Relaxed structures: In2Se3-tet on WSi2N4

In the stack, the two sheets are strained by up to about 3% to share a cell.

The stack (In8N28Se12Si14W7), relaxed in r2SCAN+rVV10:
69
Lattice="7.8654 0 0 3.9327 6.8117 0 0 0 31.0766" pbc="T T F"
N 1.686 0.324 7.051
N 6.742 1.297 7.051
N 3.933 2.271 7.051
N 8.99 3.244 7.051
N 6.18 4.217 7.051
N 3.371 5.19 7.051
N 8.427 6.163 7.051
Si 3.371 0.649 7.511
Si 8.428 1.622 7.511
Si 5.618 2.595 7.511
Si 2.809 3.568 7.511
Si 7.866 4.541 7.511
Si 5.057 5.514 7.511
Si 10.113 6.487 7.511
N 7.866 4.541 9.25
N 3.371 0.649 9.251
N 8.428 1.622 9.251
N 5.618 2.595 9.251
N 2.81 3.568 9.252
N 5.057 5.514 9.25
N 10.113 6.487 9.25
W 0 0 10.483
W 5.057 0.973 10.484
W 2.248 1.946 10.485
W 7.304 2.919 10.483
W 4.495 3.892 10.485
W 9.552 4.865 10.484
W 6.742 5.839 10.483
N 3.372 0.65 11.718
N 8.427 1.621 11.718
N 5.618 2.594 11.718
N 2.81 3.568 11.721
N 7.866 4.54 11.713
N 5.055 5.516 11.716
N 10.115 6.488 11.718
Si 7.865 4.54 13.448
Si 3.374 0.648 13.456
Si 8.427 1.621 13.457
Si 5.618 2.596 13.456
Si 2.809 3.568 13.46
Si 5.057 5.517 13.453
Si 10.114 6.487 13.455
N 1.689 0.325 13.92
N 6.741 1.298 13.924
N 3.934 2.271 13.926
N 8.985 3.243 13.917
N 6.18 4.22 13.908
N 3.372 5.191 13.923
N 8.429 6.159 13.911
Se 0.308 0.169 17.273
Se 4.24 0.176 17.28
Se 2.281 3.577 17.278
Se 6.21 3.571 17.283
In 4.242 2.441 18.576
In 8.177 2.439 18.57
In 6.207 5.848 18.569
In 10.142 5.848 18.569
Se 4.242 2.441 21.077
Se 8.177 2.44 21.072
Se 6.208 5.846 21.071
Se 10.14 5.847 21.071
In 2.274 1.306 22.775
In 6.206 1.305 22.775
In 4.24 4.711 22.775
In 8.173 4.711 22.776
Se 0.308 0.169 24.132
Se 4.24 0.169 24.133
Se 2.274 3.576 24.133
Se 6.207 3.576 24.133
